Relaxed surfaces of Hf2Zr3N4 (P-3m1)

Miller indices refer to the conventional cell with roughly a = 3.2 Å, c = 13.3 Å. A slab's termination, or an adsorbate's site, needn't be the most stable one. Unless it was free, the lattice is the bulk crystal's, which may come from another functional.

A (10-14) slab (10 Hf, 20 N and 15 Zr atoms), relaxed in r2SCAN:
45
Lattice="3.2297 0 0 0 17.2947 0 0 0 24.6756" pbc="T T F"
Zr 1.615 5.538 7.579
N 0 7.168 7.65
N 0 10.267 7.855
Hf 1.615 8.717 7.952
Zr 1.615 11.824 8.275
N 0 13.477 8.306
Hf 1.615 15.037 8.546
N 0 16.591 8.465
Zr 1.615 0.851 8.611
Zr 0 3.645 9.536
N 1.615 5.3 9.752
Hf 0 6.827 9.897
N 1.615 8.408 10.061
Zr 0 10.089 10.241
N 1.615 11.731 10.482
Hf 0 13.272 10.618
N 1.615 14.838 10.656
Zr 0 16.483 10.83
Zr 1.615 1.834 11.663
N 0 3.467 11.842
Hf 1.615 5.024 11.953
N 0 6.599 12.118
Zr 1.615 8.248 12.338
N 0 9.896 12.558
Hf 1.615 11.471 12.723
N 0 13.028 12.833
Zr 1.615 14.661 13.012
Zr 0 0.012 13.846
N 1.615 1.657 14.02
Hf 0 3.224 14.058
N 1.615 4.764 14.194
Zr 0 6.406 14.435
N 1.615 8.087 14.615
Hf 0 9.668 14.778
N 1.615 11.196 14.923
Zr 0 12.85 15.14
Hf 1.615 1.458 16.13
Zr 1.615 15.645 16.064
N 0 17.198 16.211
N 0 3.019 16.369
Zr 1.615 4.672 16.401
Hf 1.615 7.778 16.724
N 0 6.228 16.82
N 0 9.327 17.026
Zr 1.615 10.957 17.096
